Relaxed structures from a DFT study of the Ca adatom on Al-terminated I4/mmm Al4Ca(101)

They can include metastable forms and reference structures, such as a clean host or a free molecule. Learned potentials proposed many of the starting structures, and made any amorphous part.

A slab (Al60Ca11), relaxed in r2SCAN with the first 30 atoms held:
71
Lattice="10.8328 6.0007 0 0 12.0013 0 0 0 25" pbc="T T F"
Al 2.167 5.738 6.5
Al 6.5 5.738 6.5
Al 0 11.739 6.5
Al 4.333 11.739 6.5
Al 8.666 11.739 6.5
Al 0 7.16 7.051
Al 4.333 7.16 7.051
Al 8.666 7.16 7.051
Al 2.167 13.161 7.051
Al 6.5 13.161 7.051
Al 2.167 3.534 7.97
Al 0 9.534 7.97
Al 4.333 9.534 7.97
Al 8.666 9.534 7.97
Al 6.5 15.535 7.97
Al 0 4.956 8.52
Al 4.333 4.956 8.52
Al 8.666 4.956 8.52
Al 2.167 10.957 8.52
Al 6.5 10.957 8.52
Ca 0 1.565 9.531
Ca 2.167 7.565 9.531
Ca 6.5 7.565 9.531
Ca 4.333 13.566 9.531
Ca 8.666 13.566 9.531
Al 2.167 4.174 10.541
Al 6.5 4.174 10.541
Al 0 10.174 10.541
Al 4.333 10.174 10.541
Al 8.666 10.174 10.541
Al 4.33 5.639 11.125
Al 8.669 5.639 11.125
Al 2.171 11.616 11.136
Al 10.828 11.616 11.136
Al 6.5 11.595 11.155
Al 2.155 2.013 12.034
Al 0.011 8.013 12.034
Al 6.5 14.001 12.01
Al 4.34 8.028 12.053
Al 8.659 8.028 12.053
Al 4.332 3.443 12.604
Al 8.668 15.444 12.604
Al 2.175 9.465 12.707
Al 10.824 9.465 12.707
Al 6.5 9.469 12.766
Ca 0.038 0.048 13.577
Ca 2.128 6.048 13.577
Ca 6.5 6.04 13.553
Ca 4.338 12.059 13.636
Ca 8.661 12.059 13.636
Al 6.5 14.749 14.534
Al 2.122 2.709 14.6
Al 0.045 8.71 14.6
Al 4.35 8.742 14.638
Al 8.649 8.742 14.638
Al 4.244 4.222 15.196
Al 8.755 16.224 15.196
Al 2.181 10.226 15.342
Al 10.819 10.226 15.342
Al 6.5 10.214 15.438
Al 4.288 6.563 16.189
Al 8.711 6.563 16.189
Al 2.192 12.598 16.247
Al 10.808 12.598 16.247
Al 6.5 12.668 16.204
Al 6.499 7.848 16.443
Al 0.027 1.94 16.452
Al 2.139 7.941 16.452
Al 4.325 14.008 16.485
Al 8.675 14.008 16.485
Ca 6.5 4.457 17.274

A slab (Al60Ca11), relaxed in r2SCAN with the first 30 atoms held:
71
Lattice="10.8328 6.0007 0 0 12.0013 0 0 0 25" pbc="T T F"
Al 2.167 5.738 6.5
Al 6.5 5.738 6.5
Al 0 11.739 6.5
Al 4.333 11.739 6.5
Al 8.666 11.739 6.5
Al 0 7.16 7.051
Al 4.333 7.16 7.051
Al 8.666 7.16 7.051
Al 2.167 13.161 7.051
Al 6.5 13.161 7.051
Al 2.167 3.534 7.97
Al 0 9.534 7.97
Al 4.333 9.534 7.97
Al 8.666 9.534 7.97
Al 6.5 15.535 7.97
Al 0 4.956 8.52
Al 4.333 4.956 8.52
Al 8.666 4.956 8.52
Al 2.167 10.957 8.52
Al 6.5 10.957 8.52
Ca 0 1.565 9.531
Ca 2.167 7.565 9.531
Ca 6.5 7.565 9.531
Ca 4.333 13.566 9.531
Ca 8.666 13.566 9.531
Al 2.167 4.174 10.541
Al 6.5 4.174 10.541
Al 0 10.174 10.541
Al 4.333 10.174 10.541
Al 8.666 10.174 10.541
Al 4.333 5.649 11.097
Al 8.672 5.614 11.145
Al 2.149 11.627 11.125
Al 6.517 11.627 11.125
Al 10.827 11.615 11.145
Al 2.13 2.011 12.047
Al 4.333 8.019 12.049
Al 8.696 8.016 12.049
Al 6.537 14.012 12.047
Al 10.803 14.017 12.049
Al 4.333 3.429 12.511
Al 2.158 9.44 12.618
Al 6.508 9.44 12.618
Al 0.006 3.478 12.737
Al 8.66 15.479 12.738
Ca 4.333 12.122 13.504
Ca 10.813 6.014 13.628
Ca 2.135 6.055 13.578
Ca 6.531 6.055 13.578
Ca 8.686 12.014 13.629
Al 2.142 2.715 14.641
Al 4.333 8.731 14.644
Al 8.723 8.671 14.627
Al 6.524 14.716 14.641
Al 10.776 14.671 14.627
Al 4.333 4.184 15.042
Al 2.1 10.167 15.223
Al 6.566 10.167 15.223
Al 10.825 10.198 15.392
Al 8.674 16.199 15.392
Al 4.333 6.481 16.167
Al 2.142 12.513 16.172
Al 6.524 12.513 16.172
Al 8.68 6.583 16.299
Al 10.819 12.584 16.299
Al 0.027 1.918 16.526
Al 2.203 7.896 16.451
Al 6.463 7.896 16.451
Al 4.333 11.02 16.532
Al 8.639 13.919 16.527
Ca 4.333 14.241 17.348

A slab (Al60Ca11), relaxed in r2SCAN with the first 30 atoms held:
71
Lattice="10.8328 6.0007 0 0 12.0013 0 0 0 25" pbc="T T F"
Al 2.167 5.738 6.5
Al 6.5 5.738 6.5
Al 0 11.739 6.5
Al 4.333 11.739 6.5
Al 8.666 11.739 6.5
Al 0 7.16 7.051
Al 4.333 7.16 7.051
Al 8.666 7.16 7.051
Al 2.167 13.161 7.051
Al 6.5 13.161 7.051
Al 2.167 3.534 7.97
Al 0 9.534 7.97
Al 4.333 9.534 7.97
Al 8.666 9.534 7.97
Al 6.5 15.535 7.97
Al 0 4.956 8.52
Al 4.333 4.956 8.52
Al 8.666 4.956 8.52
Al 2.167 10.957 8.52
Al 6.5 10.957 8.52
Ca 0 1.565 9.531
Ca 2.167 7.565 9.531
Ca 6.5 7.565 9.531
Ca 4.333 13.566 9.531
Ca 8.666 13.566 9.531
Al 2.167 4.174 10.541
Al 6.5 4.174 10.541
Al 0 10.174 10.541
Al 4.333 10.174 10.541
Al 8.666 10.174 10.541
Al 4.327 5.618 11.142
Al 8.66 5.637 11.139
Al 2.155 11.608 11.116
Al 6.517 11.59 11.143
Al 0.002 5.609 11.161
Al 2.142 2.004 11.989
Al 0.024 8.018 12.05
Al 4.345 8.014 12.046
Al 6.518 13.998 11.994
Al 8.652 8.04 12.081
Al 4.334 3.416 12.603
Al 8.67 15.456 12.644
Al 2.189 9.46 12.687
Al 10.83 9.47 12.75
Al 6.492 9.462 12.761
Ca -0.001 0.007 13.539
Ca 4.333 12.034 13.472
Ca 2.143 6 13.621
Ca 6.508 5.994 13.561
Ca 8.669 12.023 13.643
Al 2.058 2.671 14.53
Al 6.582 14.715 14.524
Al 0.117 8.708 14.612
Al 4.333 8.677 14.619
Al 8.627 8.733 14.686
Al 4.269 3.879 15.299
Al 2.153 10.327 15.297
Al 8.812 16.088 15.318
Al 6.488 10.261 15.421
Al 10.808 10.118 15.475
Al 4.29 6.419 16.19
Al 8.864 6.539 16.245
Al 10.68 12.62 16.28
Al 2.856 12.789 16.34
Al 5.792 12.823 16.338
Al 6.532 7.766 16.422
Al 0.377 1.706 16.503
Al 2.158 7.931 16.481
Al 8.303 13.775 16.549
Al 4.271 10.487 16.831
Ca 6.574 4.496 17.307
